Relaxed structures from a DFT study of La on Ir's site at the top of the slip by 1/6[11-2] on (111) in Ir (Fm-3m)

They can include metastable forms and reference structures, such as a clean host or a free molecule. Learned potentials proposed many of the starting structures, and made any amorphous part.

A guest at one site (Ir119La), relaxed in r2SCAN with the slip held:
120
Lattice="8.1569 -4.7094 0 0 9.4187 0 -0.571 1.2401 22.2693" pbc="T T T"
Ir 5.439 -1.571 1.067
Ir 1.36 0.785 1.067
Ir 4.078 0.785 1.07
Ir 6.799 0.783 1.067
Ir -0.002 3.14 1.069
Ir 2.718 3.14 1.07
Ir 5.439 3.14 1.069
Ir 1.36 5.497 1.067
Ir 4.079 5.496 1.065
Ir 6.797 5.494 1.067
Ir -0.001 7.849 1.065
Ir 2.718 7.847 1.07
Ir 4.077 -0.784 3.276
Ir 6.798 -0.785 3.284
Ir 0.002 1.571 3.276
Ir 2.718 1.568 3.287
Ir 5.435 1.571 3.274
Ir 1.36 3.923 3.276
Ir 4.078 3.923 3.275
Ir 6.798 3.924 3.283
Ir 0 6.279 3.28
Ir 2.719 6.279 3.285
Ir 5.439 6.279 3.279
Ir 1.36 8.634 3.276
Ir 6.802 -2.36 5.501
Ir 2.72 0 5.5
Ir 5.459 -0.01 5.467
Ir 6.794 2.346 5.491
Ir 1.359 2.357 5.502
Ir 4.079 2.355 5.498
Ir 0.008 4.704 5.497
Ir 2.72 4.733 5.469
Ir 5.43 4.711 5.492
Ir 1.358 7.07 5.502
Ir 4.079 7.074 5.496
Ir -0.023 9.405 5.463
Ir 5.442 -1.57 7.708
Ir 1.328 0.766 7.665
Ir 4.107 0.77 7.679
Ir 6.804 0.779 7.698
Ir 0.017 3.133 7.732
Ir 5.424 3.132 7.719
Ir 2.72 3.172 7.681
Ir 1.363 5.499 7.707
Ir 4.076 5.503 7.698
Ir 6.791 5.488 7.701
Ir -0.009 7.846 7.702
Ir 2.722 7.866 7.733
Ir 4.112 -0.861 9.943
Ir 6.791 -0.778 9.926
Ir -0.095 1.577 9.913
Ir 5.534 1.571 9.907
Ir 6.799 3.926 9.916
Ir 1.31 3.991 9.942
Ir 4.127 4.007 9.909
Ir 0.004 6.276 9.93
Ir 2.721 6.27 9.925
Ir 5.438 6.285 9.93
Ir 1.318 8.549 9.915
La 2.725 1.572 10.098
Ir 4.872 -1.924 12.282
Ir 7.604 -1.905 12.262
Ir 0.787 0.455 12.252
Ir 6.219 0.471 12.261
Ir 4.831 2.789 12.253
Ir 7.584 2.811 12.262
Ir 0.77 5.181 12.282
Ir 3.518 5.151 12.262
Ir 6.227 5.162 12.261
Ir 2.152 7.537 12.26
Ir 3.583 0.355 12.417
Ir 2.099 2.926 12.418
Ir 7.587 -3.469 14.472
Ir 3.504 -1.148 14.54
Ir 6.224 -1.119 14.478
Ir 2.148 1.239 14.488
Ir 7.58 1.245 14.482
Ir 4.884 1.253 14.506
Ir 0.758 3.61 14.541
Ir 3.526 3.602 14.507
Ir 6.235 3.6 14.486
Ir 4.869 5.942 14.482
Ir 2.143 5.951 14.477
Ir 0.79 8.305 14.472
Ir 6.227 -2.687 16.696
Ir 2.144 -0.332 16.702
Ir 4.871 -0.33 16.704
Ir 7.578 -0.326 16.702
Ir 0.785 2.023 16.702
Ir 3.507 2.026 16.698
Ir 6.23 2.031 16.707
Ir 2.15 4.383 16.705
Ir 4.875 4.38 16.708
Ir 7.586 4.38 16.694
Ir 0.787 6.736 16.695
Ir 3.506 6.726 16.701
Ir 4.867 -1.902 18.913
Ir 7.583 -1.898 18.914
Ir 0.786 0.454 18.908
Ir 3.509 0.453 18.913
Ir 6.224 0.458 18.92
Ir 2.149 2.811 18.912
Ir 4.868 2.81 18.914
Ir 7.59 2.81 18.916
Ir 0.787 5.165 18.913
Ir 3.509 5.163 18.917
Ir 6.229 5.167 18.918
Ir 2.147 7.518 18.916
Ir 7.587 -3.469 21.126
Ir 3.507 -1.114 21.127
Ir 6.227 -1.115 21.124
Ir 2.147 1.242 21.122
Ir 4.864 1.242 21.129
Ir 7.587 1.241 21.127
Ir 0.79 3.595 21.123
Ir 3.505 3.59 21.126
Ir 6.226 3.595 21.127
Ir 2.148 5.948 21.124
Ir 4.867 5.95 21.127
Ir 0.79 8.305 21.127

A guest at one site (Ir119La), relaxed in r2SCAN with the slip held:
120
Lattice="8.1569 -4.7094 0 0 9.4187 0 -0.571 1.2401 22.2693" pbc="T T T"
Ir 5.438 -1.57 1.063
Ir 1.36 0.785 1.064
Ir 4.077 0.786 1.056
Ir 6.798 0.785 1.062
Ir 0 3.139 1.055
Ir 2.718 3.139 1.055
Ir 5.438 3.139 1.066
Ir 1.359 5.495 1.065
Ir 4.079 5.495 1.062
Ir 6.798 5.494 1.054
Ir 0.001 7.849 1.053
Ir 2.717 7.848 1.055
Ir 4.099 -0.796 3.243
Ir 1.36 3.948 3.244
Ir 6.777 3.913 3.243
Ir 6.802 -0.785 3.279
Ir -0.003 1.573 3.273
Ir 2.721 1.57 3.273
Ir 5.434 1.566 3.281
Ir 4.073 3.923 3.282
Ir -0.001 6.283 3.281
Ir 2.722 6.283 3.279
Ir 5.44 6.276 3.279
Ir 1.36 8.631 3.273
Ir 2.755 -0.019 5.44
Ir 1.362 2.397 5.441
Ir -0.039 9.395 5.431
Ir 6.812 -2.36 5.514
Ir 5.443 -0.006 5.491
Ir 4.066 2.347 5.515
Ir 6.792 2.35 5.491
Ir 0.002 4.713 5.497
Ir 2.717 4.718 5.492
Ir 5.431 4.707 5.49
Ir 1.361 7.079 5.514
Ir 4.083 7.064 5.497
Ir 5.44 -1.568 7.727
Ir 4.154 0.785 7.729
Ir 6.794 0.782 7.721
Ir 5.439 3.14 7.721
Ir -0.035 3.208 7.728
Ir 2.757 3.204 7.728
Ir 1.362 5.495 7.728
Ir 4.074 5.493 7.721
Ir 6.72 5.494 7.716
Ir -0.039 7.782 7.717
Ir 2.762 7.785 7.731
La 1.357 0.785 7.821
Ir 4.056 -0.767 9.943
Ir 5.469 1.569 9.938
Ir 1.365 3.898 9.941
Ir 6.806 3.929 9.91
Ir 4.094 3.953 9.94
Ir -0.008 6.257 9.933
Ir 5.416 6.284 9.932
Ir 6.796 -0.776 9.957
Ir 2.725 6.273 9.957
Ir -0.094 1.588 10.082
Ir 2.829 1.634 10.07
Ir 1.33 8.543 10.078
Ir 4.87 -1.897 12.269
Ir 7.579 -1.87 12.33
Ir 3.506 0.435 12.302
Ir 0.801 0.461 12.305
Ir 6.215 0.461 12.275
Ir 2.128 2.818 12.302
Ir 4.859 2.805 12.265
Ir 7.592 2.809 12.252
Ir 0.793 5.165 12.269
Ir 3.507 5.152 12.275
Ir 6.228 5.171 12.251
Ir 2.169 7.5 12.329
Ir 7.584 -3.472 14.486
Ir 3.514 -1.122 14.499
Ir 6.223 -1.111 14.486
Ir 2.149 1.241 14.491
Ir 4.867 1.241 14.479
Ir 7.585 1.245 14.47
Ir 0.785 3.603 14.497
Ir 3.509 3.595 14.48
Ir 6.227 3.596 14.468
Ir 2.149 5.946 14.485
Ir 4.87 5.946 14.471
Ir 0.785 8.302 14.486
Ir 6.224 -2.684 16.691
Ir 2.149 -0.332 16.693
Ir 4.866 -0.326 16.697
Ir 7.583 -0.325 16.693
Ir 0.788 2.026 16.692
Ir 3.511 2.027 16.692
Ir 6.227 2.026 16.686
Ir 2.15 4.378 16.695
Ir 4.868 4.38 16.688
Ir 7.583 4.378 16.687
Ir 0.788 6.733 16.693
Ir 3.509 6.729 16.693
Ir 4.867 -1.9 18.906
Ir 7.587 -1.9 18.903
Ir 0.787 0.457 18.902
Ir 3.506 0.456 18.907
Ir 6.228 0.457 18.907
Ir 2.146 2.807 18.904
Ir 4.868 2.811 18.907
Ir 7.586 2.81 18.905
Ir 0.789 5.164 18.904
Ir 3.508 5.163 18.907
Ir 6.227 5.164 18.903
Ir 2.148 7.519 18.906
Ir 7.586 -3.469 21.116
Ir 3.509 -1.115 21.117
Ir 6.227 -1.114 21.118
Ir 2.147 1.24 21.115
Ir 4.869 1.24 21.117
Ir 7.587 1.243 21.117
Ir 0.788 3.595 21.116
Ir 3.508 3.594 21.12
Ir 6.225 3.594 21.116
Ir 4.865 5.949 21.117
Ir 2.148 5.951 21.116
Ir 0.788 8.303 21.118

A guest at one site (Ir119La), relaxed in r2SCAN with the slip held:
120
Lattice="8.1569 -4.7094 0 0 9.4187 0 -0.571 1.2401 22.2693" pbc="T T T"
Ir 1.36 0.781 1.05
Ir 4.102 0.771 1.021
Ir -0.004 3.143 1.05
Ir 1.359 5.521 1.021
Ir 6.774 5.481 1.024
Ir 5.441 -1.573 1.062
Ir 6.802 0.784 1.062
Ir 2.723 3.141 1.05
Ir 5.435 3.135 1.061
Ir 4.073 5.493 1.062
Ir -0.002 7.853 1.063
Ir 2.721 7.854 1.062
Ir -0.047 1.542 3.203
Ir 2.766 1.541 3.2
Ir 1.36 3.982 3.201
Ir 4.084 -0.789 3.278
Ir 6.808 -0.792 3.295
Ir 5.444 1.568 3.281
Ir 4.068 3.917 3.297
Ir 6.791 3.92 3.279
Ir -0.001 6.287 3.278
Ir 2.72 6.286 3.28
Ir 5.431 6.276 3.278
Ir 1.359 8.646 3.295
Ir 6.719 -2.354 5.518
Ir 2.759 -0.066 5.518
Ir 5.439 0 5.517
La 1.359 2.354 5.507
Ir 4.156 2.353 5.521
Ir 6.799 2.355 5.519
Ir 5.436 4.709 5.516
Ir -0.039 4.775 5.516
Ir 2.757 4.777 5.519
Ir 1.36 7.065 5.518
Ir 4.079 7.064 5.519
Ir -0.04 9.352 5.518
Ir 4.067 0.789 7.734
Ir 1.358 5.483 7.733
Ir 6.807 5.5 7.734
Ir 0 7.84 7.75
Ir 5.431 -1.565 7.75
Ir 1.358 0.736 7.828
Ir 6.792 0.787 7.751
Ir 5.445 3.144 7.752
Ir -0.042 3.162 7.829
Ir 2.765 3.168 7.829
Ir 4.085 5.498 7.751
Ir 2.718 7.843 7.752
Ir 4.071 -0.785 9.95
Ir 6.805 3.926 9.947
Ir -0.005 6.273 9.95
Ir 5.442 6.285 9.947
Ir 6.777 -0.764 10
Ir -0.014 1.563 9.969
Ir 2.725 1.566 9.966
Ir 5.436 1.574 9.953
Ir 1.358 3.931 9.967
Ir 4.099 3.935 9.997
Ir 2.722 6.276 9.952
Ir 1.369 8.605 9.998
Ir 4.867 -1.901 12.269
Ir 7.586 -1.898 12.283
Ir 0.79 0.455 12.283
Ir 3.509 0.454 12.279
Ir 6.223 0.456 12.277
Ir 2.146 2.808 12.274
Ir 4.869 2.81 12.283
Ir 7.585 2.81 12.269
Ir 0.789 5.167 12.278
Ir 3.507 5.166 12.283
Ir 6.228 5.166 12.266
Ir 2.146 7.516 12.276
Ir 7.585 -3.47 14.472
Ir 3.507 -1.117 14.471
Ir 6.224 -1.114 14.476
Ir 2.15 1.24 14.475
Ir 4.866 1.241 14.477
Ir 7.584 1.24 14.472
Ir 0.791 3.597 14.474
Ir 3.509 3.595 14.474
Ir 6.228 3.595 14.471
Ir 2.148 5.948 14.475
Ir 4.866 5.95 14.473
Ir 0.789 8.304 14.477
Ir 6.227 -2.684 16.682
Ir 2.148 -0.329 16.685
Ir 4.868 -0.331 16.685
Ir 7.588 -0.33 16.681
Ir 0.787 2.026 16.679
Ir 3.506 2.026 16.685
Ir 6.227 2.026 16.683
Ir 2.146 4.378 16.683
Ir 4.867 4.379 16.683
Ir 7.586 4.38 16.683
Ir 0.788 6.735 16.683
Ir 3.507 6.734 16.683
Ir 4.864 -1.901 18.896
Ir 7.586 -1.899 18.896
Ir 0.789 0.455 18.898
Ir 3.509 0.454 18.896
Ir 6.227 0.455 18.897
Ir 2.148 2.81 18.896
Ir 4.869 2.809 18.897
Ir 7.585 2.812 18.895
Ir 0.788 5.165 18.897
Ir 3.508 5.165 18.899
Ir 6.224 5.163 18.894
Ir 2.148 7.521 18.896
Ir 7.586 -3.47 21.104
Ir 3.507 -1.115 21.112
Ir 6.227 -1.115 21.105
Ir 2.147 1.24 21.104
Ir 4.869 1.239 21.112
Ir 7.585 1.241 21.103
Ir 0.788 3.594 21.113
Ir 3.507 3.596 21.104
Ir 6.226 3.595 21.112
Ir 2.148 5.949 21.104
Ir 4.867 5.949 21.113
Ir 0.789 8.307 21.114

A guest at one site (Ir119La), relaxed in r2SCAN with the slip held:
120
Lattice="8.1569 -4.7094 0 0 9.4187 0 -0.571 1.2401 22.2693" pbc="T T T"
Ir 1.314 0.758 0.985
Ir 4.124 0.759 0.983
Ir 2.72 3.193 0.984
Ir 5.444 -1.573 1.058
Ir 6.804 0.781 1.057
Ir 0.011 3.133 1.075
Ir 5.426 3.132 1.076
Ir 1.359 5.502 1.057
Ir 4.079 5.501 1.057
Ir 6.79 5.491 1.058
Ir -0.007 7.846 1.059
Ir 2.719 7.861 1.076
Ir 4.117 -0.853 3.297
Ir 6.797 -0.784 3.295
Ir -0.079 1.571 3.294
La 2.719 1.569 3.297
Ir 5.517 1.57 3.296
Ir 6.798 3.925 3.297
Ir 1.319 3.992 3.295
Ir 4.118 3.992 3.294
Ir 0 6.28 3.296
Ir 2.719 6.279 3.295
Ir 5.438 6.278 3.296
Ir 1.321 8.566 3.295
Ir 6.792 -2.352 5.536
Ir 5.426 0.007 5.518
Ir 6.803 2.358 5.536
Ir -0.007 4.714 5.534
Ir 2.719 4.696 5.517
Ir 5.443 4.713 5.536
Ir 1.358 7.058 5.536
Ir 4.08 7.056 5.534
Ir 0.011 9.426 5.518
Ir 2.721 -0.056 5.611
Ir 1.314 2.384 5.612
Ir 4.123 2.38 5.612
Ir 5.433 -1.569 7.748
Ir 6.793 0.788 7.748
Ir 1.358 5.49 7.748
Ir 4.079 5.489 7.747
Ir 6.801 5.498 7.749
Ir 0.005 7.85 7.749
Ir 1.359 0.784 7.759
Ir 4.082 0.782 7.762
Ir 2.718 3.144 7.761
Ir -0.027 3.153 7.788
Ir 5.467 3.156 7.787
Ir 2.718 7.821 7.787
Ir 6.801 3.927 9.95
Ir 2.717 6.274 9.95
Ir 4.077 -0.788 9.96
Ir 6.793 -0.784 9.952
Ir -0.001 1.567 9.96
Ir 2.72 1.572 9.95
Ir 5.439 1.571 9.961
Ir 1.357 3.925 9.96
Ir 4.08 3.926 9.962
Ir 0.003 6.279 9.95
Ir 5.439 6.281 9.95
Ir 1.358 8.635 9.961
Ir 4.867 -1.902 12.268
Ir 7.585 -1.898 12.271
Ir 0.787 0.455 12.27
Ir 3.507 0.455 12.268
Ir 6.227 0.458 12.27
Ir 2.147 2.808 12.267
Ir 4.868 2.809 12.269
Ir 7.585 2.809 12.265
Ir 0.788 5.167 12.268
Ir 3.509 5.165 12.267
Ir 6.226 5.165 12.267
Ir 2.149 7.519 12.273
Ir 7.585 -3.469 14.466
Ir 3.508 -1.114 14.468
Ir 6.227 -1.115 14.467
Ir 2.148 1.242 14.463
Ir 4.866 1.24 14.467
Ir 7.587 1.24 14.467
Ir 0.791 3.595 14.464
Ir 3.504 3.593 14.463
Ir 6.226 3.594 14.466
Ir 2.148 5.949 14.465
Ir 4.867 5.95 14.467
Ir 0.789 8.304 14.466
Ir 6.224 -2.685 16.674
Ir 2.148 -0.33 16.675
Ir 4.869 -0.33 16.674
Ir 7.586 -0.33 16.675
Ir 0.789 2.024 16.674
Ir 3.508 2.025 16.673
Ir 6.228 2.025 16.674
Ir 2.148 4.38 16.675
Ir 4.867 4.379 16.675
Ir 7.584 4.379 16.672
Ir 0.789 6.737 16.675
Ir 3.507 6.736 16.673
Ir 4.867 -1.9 18.892
Ir 7.586 -1.899 18.884
Ir 0.788 0.455 18.884
Ir 3.507 0.455 18.883
Ir 6.228 0.454 18.893
Ir 2.148 2.81 18.893
Ir 4.867 2.811 18.884
Ir 7.586 2.81 18.892
Ir 0.789 5.164 18.884
Ir 3.508 5.164 18.884
Ir 6.226 5.164 18.893
Ir 2.148 7.521 18.893
Ir 7.562 -3.483 21.071
Ir 3.509 -1.109 21.111
Ir 6.23 -1.119 21.111
Ir 2.148 1.236 21.099
Ir 4.891 1.226 21.07
Ir 7.59 1.239 21.111
Ir 0.784 3.597 21.099
Ir 3.511 3.596 21.1
Ir 6.224 3.591 21.11
Ir 4.862 5.949 21.112
Ir 2.148 5.977 21.07
Ir 0.787 8.309 21.112

A guest at one site (Ir119La), relaxed in r2SCAN with the slip held:
120
Lattice="8.1569 -4.7094 0 0 9.4187 0 -0.571 1.2401 22.2693" pbc="T T T"
Ir 5.438 -1.569 1.075
Ir 8.117 -1.502 1.074
La 1.36 0.785 1.076
Ir 4.156 0.785 1.075
Ir 6.798 0.784 1.075
Ir 5.438 3.14 1.076
Ir 8.118 3.073 1.077
Ir 2.758 3.207 1.075
Ir 1.36 5.494 1.075
Ir 4.078 5.494 1.076
Ir 6.719 5.494 1.076
Ir 2.759 7.781 1.077
Ir 4.066 -0.778 3.296
Ir 6.792 -0.78 3.313
Ir 5.445 1.572 3.314
Ir 1.359 3.911 3.296
Ir 4.084 3.929 3.313
Ir 6.809 3.931 3.296
Ir -0.001 6.273 3.313
Ir 2.72 6.271 3.314
Ir 5.432 6.282 3.312
Ir -0.048 1.595 3.389
Ir 2.767 1.597 3.388
Ir 1.358 8.58 3.387
Ir 2.723 -0.002 5.543
Ir 5.435 0.003 5.531
Ir 1.359 2.359 5.543
Ir 6.803 2.355 5.532
Ir -0.002 4.705 5.531
Ir 2.721 4.705 5.531
Ir 5.441 4.713 5.532
Ir 4.073 7.065 5.531
Ir -0.004 9.417 5.543
Ir 6.773 -2.341 5.571
Ir 4.102 2.368 5.571
Ir 1.36 7.037 5.57
Ir 5.436 -1.568 7.747
Ir 1.359 0.785 7.746
Ir 6.797 0.785 7.748
Ir 5.439 3.14 7.746
Ir 1.36 5.493 7.746
Ir 4.078 5.493 7.747
Ir 4.079 0.784 7.755
Ir 0 3.14 7.755
Ir 2.718 3.14 7.755
Ir 6.798 5.494 7.754
Ir -0.001 7.849 7.755
Ir 2.719 7.85 7.755
Ir 4.074 -0.787 9.949
Ir 6.794 -0.784 9.948
Ir 0.002 1.57 9.947
Ir 2.72 1.571 9.946
Ir 5.44 1.572 9.949
Ir 1.356 3.923 9.946
Ir 4.08 3.925 9.95
Ir 6.8 3.926 9.948
Ir 0.002 6.276 9.949
Ir 2.72 6.275 9.947
Ir 5.436 6.281 9.947
Ir 1.359 8.635 9.946
Ir 4.868 -1.901 12.261
Ir 7.588 -1.901 12.258
Ir 0.787 0.456 12.257
Ir 3.507 0.459 12.263
Ir 6.226 0.456 12.261
Ir 2.151 2.809 12.26
Ir 4.866 2.81 12.263
Ir 7.586 2.81 12.262
Ir 0.788 5.164 12.26
Ir 3.505 5.164 12.26
Ir 6.226 5.165 12.26
Ir 2.149 7.52 12.261
Ir 7.586 -3.47 14.456
Ir 3.509 -1.116 14.457
Ir 6.226 -1.115 14.458
Ir 2.148 1.241 14.457
Ir 4.869 1.24 14.458
Ir 7.586 1.241 14.458
Ir 0.788 3.595 14.457
Ir 3.509 3.596 14.461
Ir 6.225 3.594 14.456
Ir 4.864 5.949 14.457
Ir 2.148 5.951 14.456
Ir 0.788 8.304 14.457
Ir 6.227 -2.685 16.662
Ir 2.147 -0.33 16.662
Ir 4.868 -0.33 16.671
Ir 7.586 -0.331 16.662
Ir 0.789 2.025 16.67
Ir 3.508 2.025 16.662
Ir 6.227 2.025 16.671
Ir 2.148 4.38 16.662
Ir 4.866 4.38 16.672
Ir 7.586 4.38 16.661
Ir 0.789 6.737 16.672
Ir 3.507 6.734 16.67
Ir 4.87 -1.904 18.891
Ir 7.581 -1.897 18.879
Ir 3.531 0.442 18.85
Ir 0.789 0.451 18.879
Ir 6.231 0.454 18.891
Ir 2.152 2.811 18.88
Ir 4.864 2.806 18.891
Ir 7.584 2.815 18.891
Ir 0.788 5.191 18.851
Ir 3.502 5.164 18.891
Ir 6.203 5.151 18.851
Ir 2.15 7.524 18.891
Ir 2.195 1.214 21.032
Ir 0.789 3.649 21.033
Ir 7.54 5.923 21.033
Ir 3.513 -1.119 21.107
Ir 6.239 -1.122 21.125
Ir 4.873 1.237 21.107
Ir 7.585 1.248 21.106
Ir 3.496 3.588 21.126
Ir 6.221 3.591 21.107
Ir 4.86 5.947 21.107
Ir 2.148 5.956 21.107
Ir 0.788 8.318 21.125
